Relaxed structures from a DFT study of In on Mo's site in free-standing monolayer 2H-MoS2

They can include metastable forms and reference structures, such as a clean host or a free molecule. Learned potentials proposed many of the starting structures, and made any amorphous part.

A slab (InMo35S72, net moment 3 μB), relaxed in rev-vdW-DF2:
108
Lattice="19.0201 0 0 -9.5101 16.4719 0 0 0 19" pbc="T T F"
S 6.348 1.834 7.932
S 9.51 1.832 7.931
S 12.672 1.833 7.931
S -0.001 2.019 7.888
S -1.602 4.645 7.922
S 1.602 4.644 7.924
S 4.762 4.581 7.934
S 7.927 4.577 7.934
S 11.092 4.577 7.933
S 14.258 4.581 7.932
S -3.174 7.338 7.93
S 0.001 7.348 7.932
S 3.174 7.338 7.933
S 6.342 7.319 7.935
S 9.509 7.318 7.935
S 12.677 7.32 7.933
S -4.743 10.054 7.93
S -1.58 10.068 7.93
S 1.581 10.068 7.931
S 4.742 10.053 7.932
S 7.923 10.056 7.935
S 11.095 10.057 7.934
S -6.29 12.762 7.922
S -3.148 12.797 7.929
S 0 12.805 7.928
S 3.147 12.796 7.931
S 6.289 12.761 7.924
S -7.76 15.461 7.887
S -4.687 15.536 7.92
S 4.686 15.535 7.92
S 7.76 15.462 7.887
S -1.568 15.551 7.928
S 1.568 15.55 7.928
S 3.167 1.829 7.952
S 15.853 1.829 7.952
S 9.509 12.812 7.952
Mo 9.51 0 9.5
Mo 7.929 2.746 9.501
Mo 11.09 2.746 9.5
Mo 4.766 2.751 9.502
Mo 14.254 2.752 9.5
Mo -1.611 2.856 9.502
Mo 1.61 2.853 9.502
Mo -3.183 5.52 9.502
Mo 0 5.531 9.504
Mo 3.183 5.52 9.504
Mo 6.344 5.493 9.504
Mo 9.51 5.49 9.502
Mo 12.676 5.494 9.502
Mo -4.756 8.236 9.502
Mo -1.586 8.249 9.503
Mo 1.586 8.249 9.505
Mo 4.755 8.235 9.505
Mo 7.924 8.23 9.505
Mo 11.095 8.231 9.503
Mo -6.321 10.956 9.502
Mo -3.16 10.973 9.502
Mo 0 10.981 9.503
Mo 3.159 10.973 9.504
Mo 6.321 10.955 9.505
Mo 9.51 10.968 9.504
Mo -7.846 13.649 9.501
Mo 7.844 13.649 9.502
Mo -4.721 13.706 9.501
Mo -1.574 13.721 9.5
Mo 1.573 13.721 9.501
Mo 4.72 13.706 9.502
Mo -6.231 16.44 9.501
Mo 6.231 16.439 9.5
In -9.509 16.47 9.494
Mo -3.139 16.467 9.5
Mo 3.138 16.467 9.5
S 15.852 1.828 11.049
S 3.168 1.828 11.052
S 6.348 1.833 11.07
S 9.51 1.831 11.07
S 12.672 1.833 11.069
S -0.001 2.015 11.113
S -1.603 4.644 11.083
S 1.601 4.642 11.083
S 4.762 4.579 11.072
S 7.928 4.575 11.071
S 11.093 4.576 11.069
S 14.257 4.58 11.07
S -3.175 7.338 11.075
S 0 7.347 11.076
S 3.174 7.337 11.077
S 6.342 7.318 11.074
S 9.51 7.317 11.072
S 12.678 7.319 11.072
S -4.743 10.054 11.074
S -1.581 10.069 11.075
S 1.58 10.069 11.076
S 4.742 10.054 11.077
S 7.924 10.057 11.073
S 11.096 10.057 11.072
S -6.29 12.763 11.081
S -3.147 12.798 11.073
S -0.001 12.807 11.074
S 3.146 12.799 11.074
S 6.289 12.763 11.083
S 9.51 12.814 11.053
S -7.763 15.464 11.111
S -4.687 15.536 11.081
S 4.687 15.537 11.081
S 7.763 15.465 11.111
S -1.568 15.551 11.072
S 1.568 15.552 11.072

A slab (InMo80S162, net moment 3 μB), relaxed in r2SCAN+rVV10:
243
Lattice="28.5506 0 0 -14.2753 24.7256 0 0 0 19" pbc="T T F"
S 6.359 1.836 7.942
S 9.528 1.833 7.941
S 12.693 1.833 7.941
S 15.858 1.833 7.941
S 19.023 1.833 7.941
S 22.192 1.835 7.941
S 0 2.016 7.905
S 4.769 4.59 7.944
S 7.938 4.583 7.943
S 11.107 4.581 7.941
S 14.275 4.581 7.941
S 17.443 4.581 7.941
S 20.612 4.583 7.942
S 23.782 4.59 7.942
S -1.604 4.661 7.934
S 1.605 4.66 7.935
S 6.352 7.334 7.941
S 9.521 7.329 7.941
S 12.691 7.327 7.94
S 15.86 7.327 7.941
S 19.029 7.328 7.941
S 22.199 7.335 7.942
S -3.184 7.36 7.941
S 0.001 7.37 7.942
S 3.184 7.36 7.942
S -4.764 10.087 7.94
S -1.589 10.094 7.94
S 1.588 10.095 7.939
S 4.763 10.087 7.94
S 7.934 10.076 7.941
S 11.105 10.072 7.941
S 14.275 10.072 7.941
S 17.446 10.072 7.941
S 20.616 10.076 7.941
S -6.344 12.821 7.94
S -3.172 12.828 7.939
S 0 12.83 7.939
S 3.172 12.828 7.939
S 6.343 12.821 7.94
S 9.516 12.817 7.941
S 12.689 12.816 7.941
S 15.861 12.816 7.941
S 19.034 12.817 7.941
S -7.921 15.557 7.94
S -4.752 15.565 7.939
S -1.584 15.569 7.939
S 1.584 15.569 7.939
S 4.752 15.565 7.94
S 7.921 15.557 7.94
S 11.099 15.558 7.943
S 14.275 15.559 7.944
S 17.45 15.557 7.941
S -9.494 18.288 7.94
S -6.327 18.303 7.939
S -3.164 18.31 7.939
S 0 18.313 7.939
S 3.164 18.31 7.94
S 6.327 18.302 7.94
S 9.493 18.287 7.942
S 12.685 18.3 7.946
S 15.865 18.3 7.944
S -11.043 21.005 7.933
S -7.894 21.04 7.939
S 7.894 21.039 7.941
S 11.043 21.004 7.935
S -4.739 21.054 7.939
S -1.58 21.059 7.939
S 1.58 21.059 7.94
S 4.739 21.053 7.94
S -12.528 23.717 7.904
S 12.529 23.717 7.905
S -9.437 23.785 7.931
S -6.309 23.802 7.938
S -3.158 23.807 7.94
S 0 23.808 7.94
S 3.158 23.807 7.94
S 6.309 23.802 7.939
S 9.437 23.784 7.932
S 3.171 1.832 7.965
S 25.38 1.831 7.966
S 14.274 21.062 7.965
In 0.001 -0.002 9.5
Mo 9.539 -0.001 9.498
Mo 12.696 0 9.497
Mo 15.855 0 9.497
Mo 19.011 -0.001 9.497
Mo 7.943 2.75 9.497
Mo 11.11 2.75 9.497
Mo 14.275 2.75 9.497
Mo 17.441 2.75 9.498
Mo 20.607 2.75 9.497
Mo 4.774 2.756 9.499
Mo 23.776 2.756 9.498
Mo -1.61 2.869 9.5
Mo 1.61 2.867 9.5
Mo -3.19 5.537 9.499
Mo 0 5.55 9.5
Mo 3.19 5.537 9.501
Mo 6.354 5.503 9.499
Mo 9.523 5.498 9.497
Mo 12.691 5.497 9.497
Mo 15.859 5.497 9.497
Mo 19.027 5.498 9.498
Mo 22.197 5.504 9.498
Mo 7.936 8.246 9.497
Mo 11.106 8.243 9.497
Mo 14.275 8.242 9.497
Mo 17.445 8.243 9.497
Mo 20.614 8.246 9.498
Mo -4.769 8.262 9.498
Mo -1.592 8.272 9.499
Mo 1.592 8.272 9.499
Mo 4.769 8.261 9.498
Mo -6.348 10.995 9.497
Mo -3.176 11.002 9.497
Mo 0 11.005 9.497
Mo 3.175 11.002 9.497
Mo 6.348 10.995 9.497
Mo 9.519 10.988 9.497
Mo 12.69 10.986 9.497
Mo 15.861 10.986 9.497
Mo 19.032 10.988 9.497
Mo -7.928 13.73 9.497
Mo -4.757 13.737 9.497
Mo -1.586 13.742 9.497
Mo 1.586 13.742 9.497
Mo 4.757 13.737 9.497
Mo 7.928 13.73 9.497
Mo 11.102 13.729 9.498
Mo 14.275 13.729 9.498
Mo 17.448 13.729 9.498
Mo -9.506 16.465 9.498
Mo -6.335 16.474 9.497
Mo -3.168 16.481 9.497
Mo 0 16.484 9.497
Mo 3.167 16.481 9.497
Mo 6.335 16.474 9.498
Mo 9.505 16.464 9.5
Mo 12.685 16.471 9.5
Mo 15.865 16.471 9.499
Mo -11.076 19.195 9.499
Mo -7.908 19.211 9.497
Mo -4.745 19.223 9.497
Mo -1.582 19.228 9.497
Mo 1.581 19.228 9.497
Mo 4.745 19.223 9.498
Mo 7.908 19.211 9.5
Mo 11.075 19.194 9.501
Mo 14.275 19.212 9.501
Mo -12.599 21.896 9.499
Mo 12.598 21.896 9.502
Mo -9.47 21.95 9.497
Mo -6.316 21.968 9.496
Mo -3.16 21.975 9.497
Mo 0 21.976 9.497
Mo 3.159 21.975 9.498
Mo 6.315 21.968 9.497
Mo 9.469 21.95 9.499
Mo -10.985 24.687 9.499
Mo -7.885 24.719 9.497
Mo 7.885 24.719 9.497
Mo 10.985 24.686 9.499
S 3.173 1.831 11.034
S 25.378 1.831 11.032
S 14.275 21.062 11.036
S 6.361 1.835 11.053
S 9.528 1.833 11.054
S 12.693 1.833 11.054
S 15.857 1.833 11.054
S 19.022 1.833 11.053
S 22.19 1.835 11.052
S -0.001 2.015 11.096
S 4.77 4.589 11.055
S 7.94 4.583 11.053
S 11.107 4.581 11.053
S 14.275 4.581 11.053
S 17.443 4.581 11.054
S 20.612 4.583 11.053
S 23.781 4.59 11.054
S -1.606 4.662 11.066
S 1.605 4.66 11.066
S 6.352 7.335 11.054
S 9.521 7.329 11.053
S 12.691 7.327 11.053
S 15.86 7.327 11.054
S 19.029 7.329 11.054
S 22.199 7.335 11.054
S -3.185 7.361 11.056
S 0 7.371 11.058
S 3.184 7.36 11.058
S -4.764 10.088 11.055
S -1.59 10.095 11.055
S 1.588 10.096 11.056
S 4.763 10.088 11.055
S 7.934 10.076 11.054
S 11.105 10.072 11.053
S 14.275 10.071 11.054
S 17.446 10.072 11.054
S 20.616 10.076 11.054
S -6.343 12.821 11.055
S -3.172 12.828 11.055
S 0 12.831 11.055
S 3.172 12.828 11.055
S 6.343 12.821 11.055
S 9.516 12.816 11.054
S 12.689 12.815 11.054
S 15.861 12.815 11.054
S 19.034 12.816 11.054
S -7.921 15.556 11.055
S -4.752 15.565 11.055
S -1.584 15.569 11.054
S 1.584 15.569 11.054
S 4.751 15.564 11.055
S 7.921 15.556 11.055
S 11.099 15.556 11.055
S 14.276 15.557 11.054
S 17.451 15.556 11.054
S -9.493 18.288 11.056
S -6.326 18.302 11.056
S -3.164 18.31 11.055
S 0 18.313 11.054
S 3.163 18.31 11.055
S 6.326 18.302 11.056
S 9.493 18.287 11.058
S 12.685 18.299 11.057
S 15.866 18.299 11.055
S -11.042 21.006 11.064
S -7.892 21.04 11.055
S 7.892 21.041 11.057
S 11.041 21.005 11.066
S -4.738 21.053 11.056
S -1.58 21.058 11.055
S 1.579 21.058 11.055
S 4.738 21.054 11.056
S -12.528 23.717 11.094
S 12.528 23.718 11.096
S -9.435 23.784 11.064
S -6.308 23.802 11.054
S -3.157 23.807 11.055
S 0 23.808 11.055
S 3.157 23.807 11.055
S 6.308 23.803 11.055
S 9.435 23.785 11.064

A slab (InMo35S72, charge -1, net moment 2 μB), relaxed in rev-vdW-DF2:
108
Lattice="19.0201 0 0 -9.5101 16.4719 0 0 0 19" pbc="T T F"
S 3.185 1.839 7.942
S 6.353 1.832 7.934
S 9.513 1.831 7.933
S 12.677 1.833 7.934
S -0.007 2.008 7.895
S -1.598 4.65 7.92
S 1.603 4.629 7.927
S 4.763 4.585 7.934
S 7.929 4.578 7.934
S 11.096 4.577 7.934
S 14.264 4.581 7.933
S -3.171 7.34 7.929
S 0.003 7.347 7.929
S 3.172 7.336 7.928
S 6.342 7.322 7.933
S 9.512 7.321 7.934
S 12.681 7.322 7.933
S -4.738 10.056 7.929
S -1.579 10.07 7.928
S 1.579 10.068 7.928
S 4.739 10.052 7.928
S 7.926 10.063 7.934
S 11.099 10.063 7.933
S -6.281 12.763 7.92
S -3.146 12.801 7.929
S -0.001 12.806 7.928
S 3.142 12.795 7.928
S 6.281 12.76 7.919
S -7.774 15.461 7.895
S -4.7 15.545 7.927
S 4.682 15.532 7.919
S 7.746 15.453 7.883
S -1.571 15.551 7.928
S 1.566 15.55 7.929
S 15.862 1.823 7.957
S 9.509 12.826 7.958
Mo 3.266 0.002 9.501
Mo 7.933 2.748 9.501
Mo 11.094 2.746 9.501
Mo 1.634 2.827 9.501
Mo 4.772 2.755 9.501
Mo 14.261 2.751 9.501
Mo -1.594 2.862 9.501
Mo -3.178 5.524 9.501
Mo 0.001 5.532 9.501
Mo 3.179 5.522 9.501
Mo 6.346 5.496 9.501
Mo 9.513 5.492 9.501
Mo 12.681 5.494 9.501
Mo -4.751 8.238 9.501
Mo 1.586 8.249 9.501
Mo 4.752 8.235 9.501
Mo 7.925 8.235 9.501
Mo 11.098 8.235 9.501
Mo -1.583 8.251 9.501
Mo -6.315 10.957 9.501
Mo -3.156 10.975 9.501
Mo 0 10.981 9.501
Mo 3.156 10.972 9.501
Mo 6.316 10.955 9.501
Mo 9.513 10.975 9.501
Mo 7.83 13.643 9.501
Mo -7.827 13.66 9.501
Mo -4.718 13.706 9.501
Mo -1.573 13.721 9.501
Mo 1.57 13.72 9.501
Mo 4.712 13.702 9.501
Mo 6.221 16.433 9.5
Mo -3.138 16.464 9.501
Mo -0.002 16.47 9.501
Mo 3.136 16.464 9.501
In 9.498 16.464 9.499
S 15.862 1.822 11.044
S 9.509 12.826 11.044
S 3.185 1.839 11.06
S 6.353 1.832 11.069
S 9.513 1.831 11.07
S 12.678 1.832 11.068
S -0.007 2.007 11.106
S -1.598 4.65 11.082
S 1.602 4.629 11.076
S 4.763 4.585 11.069
S 7.929 4.578 11.069
S 11.096 4.577 11.068
S 14.264 4.58 11.069
S -3.171 7.34 11.073
S 0.003 7.347 11.073
S 3.172 7.336 11.074
S 6.342 7.323 11.069
S 9.512 7.321 11.068
S 12.681 7.322 11.069
S -4.738 10.056 11.073
S -1.579 10.069 11.074
S 1.579 10.068 11.074
S 4.74 10.053 11.073
S 7.926 10.063 11.068
S 11.099 10.063 11.069
S -6.282 12.763 11.083
S -3.146 12.8 11.073
S -0.001 12.806 11.074
S 3.142 12.795 11.073
S 6.281 12.76 11.082
S -7.775 15.461 11.107
S -4.7 15.545 11.076
S 4.682 15.532 11.082
S 7.747 15.454 11.117
S -1.571 15.551 11.074
S 1.566 15.55 11.073

A slab (InMo80S162, charge -1, net moment 2 μB), relaxed in r2SCAN+rVV10:
243
Lattice="28.5506 0 0 -14.2753 24.7256 0 0 0 19" pbc="T T F"
S 6.366 1.833 7.947
S 9.53 1.832 7.945
S 12.694 1.832 7.944
S 15.859 1.832 7.945
S 19.025 1.831 7.945
S 22.196 1.832 7.947
S -0.008 2.008 7.909
S 1.608 4.642 7.941
S 4.771 4.596 7.947
S 7.94 4.584 7.946
S 11.109 4.581 7.945
S 14.277 4.58 7.945
S 17.446 4.58 7.945
S 20.616 4.581 7.947
S 23.788 4.586 7.946
S -1.599 4.663 7.935
S 6.351 7.337 7.945
S 9.521 7.33 7.945
S 12.692 7.328 7.945
S 15.862 7.327 7.945
S 19.033 7.328 7.945
S 22.203 7.333 7.945
S -3.179 7.361 7.943
S 0.005 7.368 7.943
S 3.182 7.36 7.942
S -4.761 10.088 7.943
S -1.587 10.095 7.944
S 1.589 10.096 7.943
S 4.762 10.088 7.943
S 7.933 10.078 7.944
S 11.105 10.074 7.945
S 14.277 10.073 7.945
S 17.448 10.074 7.945
S 20.619 10.076 7.945
S -6.342 12.822 7.943
S -3.171 12.828 7.943
S 0 12.831 7.943
S 3.171 12.828 7.943
S 6.342 12.821 7.943
S 9.516 12.819 7.945
S 12.69 12.819 7.945
S 15.863 12.819 7.945
S 19.036 12.819 7.945
S -7.92 15.559 7.943
S -4.751 15.565 7.943
S -1.584 15.569 7.943
S 1.582 15.568 7.943
S 4.748 15.563 7.943
S 7.917 15.556 7.943
S 11.098 15.561 7.945
S 14.275 15.564 7.947
S 17.452 15.562 7.945
S -9.49 18.292 7.943
S -6.325 18.305 7.942
S -3.163 18.31 7.943
S -0.002 18.311 7.943
S 3.16 18.308 7.943
S 6.321 18.299 7.942
S 9.487 18.286 7.943
S 12.684 18.306 7.947
S 15.866 18.308 7.946
S -11.035 21.009 7.935
S -7.892 21.045 7.943
S 4.732 21.05 7.942
S 7.883 21.035 7.942
S 11.029 21.001 7.932
S -4.737 21.053 7.943
S -1.58 21.057 7.943
S 1.577 21.056 7.943
S -12.54 23.714 7.908
S 12.516 23.709 7.908
S -9.451 23.797 7.941
S -6.311 23.801 7.942
S -3.158 23.806 7.943
S -0.001 23.807 7.943
S 3.155 23.805 7.943
S 6.304 23.799 7.943
S 9.428 23.777 7.932
S 3.195 1.845 7.954
S 25.39 1.825 7.971
S 14.275 21.077 7.972
In 0.008 0.003 9.499
Mo 3.277 0.007 9.501
Mo 12.696 -0.001 9.501
Mo 15.854 -0.002 9.501
Mo 11.112 2.749 9.501
Mo 14.277 2.748 9.501
Mo 17.443 2.748 9.501
Mo 20.61 2.747 9.501
Mo 1.644 2.834 9.501
Mo 4.781 2.761 9.501
Mo 7.948 2.751 9.501
Mo 23.783 2.753 9.5
Mo -1.592 2.872 9.501
Mo -3.185 5.538 9.501
Mo 0.003 5.549 9.501
Mo 3.186 5.54 9.501
Mo 6.356 5.508 9.501
Mo 9.525 5.499 9.501
Mo 12.693 5.497 9.501
Mo 15.862 5.496 9.501
Mo 19.031 5.497 9.501
Mo 22.202 5.502 9.501
Mo 7.936 8.249 9.501
Mo 11.107 8.244 9.501
Mo 14.277 8.243 9.501
Mo 17.447 8.243 9.501
Mo 20.618 8.246 9.501
Mo -4.766 8.262 9.501
Mo -1.587 8.273 9.501
Mo 1.593 8.274 9.501
Mo 4.767 8.263 9.501
Mo -6.346 10.995 9.501
Mo -3.173 11.003 9.501
Mo 0.001 11.007 9.501
Mo 3.175 11.004 9.501
Mo 6.347 10.996 9.501
Mo 9.519 10.99 9.501
Mo 12.691 10.989 9.501
Mo 15.862 10.988 9.501
Mo 19.034 10.989 9.501
Mo -7.926 13.732 9.501
Mo -4.756 13.738 9.501
Mo -1.585 13.742 9.501
Mo 1.585 13.742 9.501
Mo 4.755 13.737 9.501
Mo 7.926 13.731 9.501
Mo 11.101 13.732 9.501
Mo 14.276 13.733 9.501
Mo 17.45 13.733 9.501
Mo -9.502 16.468 9.501
Mo -6.333 16.476 9.501
Mo -3.167 16.481 9.501
Mo -0.001 16.483 9.501
Mo 3.164 16.48 9.501
Mo 6.33 16.472 9.501
Mo 9.501 16.464 9.501
Mo 12.684 16.475 9.501
Mo 15.866 16.477 9.501
Mo -11.071 19.198 9.501
Mo -7.904 19.214 9.501
Mo -4.743 19.223 9.501
Mo -1.582 19.227 9.501
Mo 1.579 19.226 9.501
Mo 4.739 19.22 9.501
Mo 7.899 19.206 9.5
Mo 11.067 19.193 9.5
Mo 14.276 19.221 9.5
Mo -12.583 21.911 9.501
Mo 9.457 21.944 9.5
Mo 12.579 21.889 9.5
Mo -9.468 21.954 9.501
Mo -6.313 21.968 9.501
Mo -3.158 21.973 9.501
Mo -0.001 21.975 9.501
Mo 3.155 21.972 9.501
Mo 6.308 21.963 9.501
Mo -7.885 24.715 9.501
Mo -4.736 24.722 9.501
Mo 4.733 24.722 9.501
Mo 7.88 24.713 9.5
Mo 10.971 24.676 9.5
S 3.195 1.845 11.047
S 25.39 1.824 11.029
S 14.275 21.077 11.029
S 6.366 1.833 11.054
S 9.53 1.832 11.056
S 12.694 1.832 11.057
S 15.859 1.832 11.057
S 19.025 1.831 11.056
S 22.196 1.832 11.054
S -0.008 2.007 11.091
S 1.608 4.642 11.061
S 4.771 4.597 11.054
S 7.94 4.584 11.055
S 11.109 4.581 11.056
S 14.277 4.58 11.056
S 17.446 4.58 11.056
S 20.616 4.581 11.055
S 23.788 4.586 11.055
S -1.599 4.663 11.066
S 6.351 7.337 11.056
S 9.521 7.33 11.056
S 12.692 7.328 11.056
S 15.862 7.327 11.056
S 19.033 7.328 11.056
S 22.203 7.333 11.056
S -3.179 7.361 11.058
S 0.005 7.368 11.058
S 3.182 7.36 11.06
S -4.761 10.088 11.058
S -1.587 10.095 11.058
S 1.589 10.096 11.059
S 4.762 10.088 11.058
S 7.933 10.078 11.057
S 11.105 10.074 11.056
S 14.277 10.073 11.056
S 17.448 10.074 11.056
S 20.619 10.076 11.056
S -6.342 12.822 11.058
S -3.171 12.828 11.058
S 0 12.831 11.058
S 3.171 12.828 11.058
S 6.342 12.821 11.058
S 9.516 12.819 11.057
S 12.69 12.819 11.056
S 15.863 12.819 11.056
S 19.036 12.819 11.056
S -7.92 15.559 11.058
S -4.751 15.565 11.058
S -1.584 15.569 11.058
S 1.582 15.568 11.058
S 4.748 15.563 11.059
S 7.917 15.556 11.058
S 11.098 15.561 11.056
S 14.275 15.564 11.055
S 17.452 15.562 11.056
S -9.49 18.292 11.058
S -6.325 18.305 11.06
S -3.163 18.31 11.058
S -0.002 18.311 11.058
S 3.16 18.308 11.059
S 6.321 18.299 11.059
S 9.487 18.286 11.058
S 12.684 18.307 11.054
S 15.866 18.308 11.055
S -11.036 21.009 11.066
S -7.892 21.045 11.058
S 4.732 21.05 11.059
S 7.883 21.035 11.059
S 11.03 21.002 11.068
S -4.737 21.053 11.059
S -1.58 21.057 11.058
S 1.577 21.056 11.059
S -12.54 23.714 11.092
S 12.516 23.71 11.091
S -9.451 23.797 11.061
S -6.31 23.801 11.06
S -3.158 23.806 11.058
S -0.001 23.807 11.058
S 3.155 23.805 11.058
S 6.304 23.798 11.058
S 9.428 23.777 11.068

A slab (InMo35S72, charge -2, net moment 1 μB), relaxed in rev-vdW-DF2:
108
Lattice="19.0201 0 0 -9.5101 16.4719 0 0 0 19" pbc="T T F"
S 6.346 1.828 7.935
S 9.511 1.828 7.934
S 12.676 1.828 7.935
S 0.001 2.016 7.894
S -1.598 4.643 7.922
S 1.599 4.643 7.922
S 4.757 4.581 7.935
S 7.926 4.575 7.936
S 11.096 4.575 7.935
S 14.265 4.58 7.935
S -3.169 7.34 7.928
S 0.001 7.35 7.929
S 3.171 7.34 7.928
S 6.339 7.322 7.934
S 9.511 7.32 7.935
S 12.683 7.321 7.934
S -4.737 10.056 7.928
S -1.578 10.069 7.928
S 1.579 10.069 7.928
S 4.739 10.056 7.928
S 7.922 10.062 7.934
S 11.1 10.062 7.934
S -6.288 12.766 7.922
S -3.144 12.797 7.929
S 0.001 12.804 7.928
S 3.145 12.796 7.929
S 6.289 12.765 7.922
S -7.762 15.463 7.893
S -4.689 15.534 7.921
S -1.567 15.546 7.928
S 1.569 15.546 7.928
S 4.69 15.534 7.922
S 7.763 15.463 7.893
S 3.167 1.828 7.954
S 15.856 1.827 7.954
S 9.511 12.816 7.954
In 0.001 0 9.499
Mo 4.763 2.749 9.501
Mo 7.929 2.743 9.501
Mo 11.093 2.743 9.501
Mo 14.259 2.749 9.501
Mo -1.615 2.853 9.501
Mo 1.618 2.853 9.501
Mo -3.175 5.526 9.501
Mo 0.001 5.537 9.501
Mo 3.176 5.527 9.501
Mo 6.341 5.494 9.501
Mo 9.511 5.49 9.501
Mo 12.681 5.494 9.501
Mo -4.749 8.239 9.501
Mo 4.75 8.239 9.501
Mo 7.923 8.234 9.501
Mo 11.099 8.234 9.501
Mo -1.583 8.252 9.501
Mo 1.585 8.252 9.501
Mo -6.311 10.958 9.501
Mo -3.155 10.973 9.501
Mo 0.001 10.981 9.501
Mo 3.156 10.973 9.501
Mo 6.312 10.958 9.501
Mo 9.511 10.972 9.501
Mo -7.847 13.645 9.501
Mo 7.848 13.645 9.501
Mo -4.714 13.703 9.501
Mo -1.57 13.717 9.501
Mo 1.572 13.717 9.501
Mo 4.715 13.703 9.501
Mo -6.229 16.445 9.501
Mo 6.231 16.443 9.501
Mo -3.135 16.458 9.501
Mo 0.001 16.465 9.501
Mo 3.136 16.458 9.501
S 3.167 1.828 11.048
S 15.856 1.827 11.048
S 9.511 12.816 11.048
S 6.346 1.828 11.067
S 9.511 1.828 11.068
S 12.676 1.828 11.068
S 0.001 2.016 11.107
S -1.598 4.643 11.081
S 1.599 4.643 11.08
S 4.757 4.581 11.067
S 7.926 4.575 11.067
S 11.096 4.575 11.067
S 14.265 4.58 11.067
S -3.169 7.34 11.074
S 0.001 7.35 11.073
S 3.171 7.34 11.074
S 6.339 7.322 11.068
S 9.511 7.32 11.066
S 12.682 7.321 11.068
S -4.738 10.056 11.074
S -1.578 10.069 11.074
S 1.579 10.069 11.074
S 4.739 10.056 11.074
S 7.922 10.062 11.067
S 11.1 10.062 11.067
S -6.288 12.766 11.08
S -3.144 12.797 11.073
S 0.001 12.804 11.074
S 3.145 12.796 11.073
S 6.289 12.766 11.08
S -7.763 15.464 11.107
S -4.689 15.534 11.08
S -1.567 15.546 11.074
S 1.569 15.546 11.074
S 4.69 15.534 11.08
S 7.765 15.464 11.107
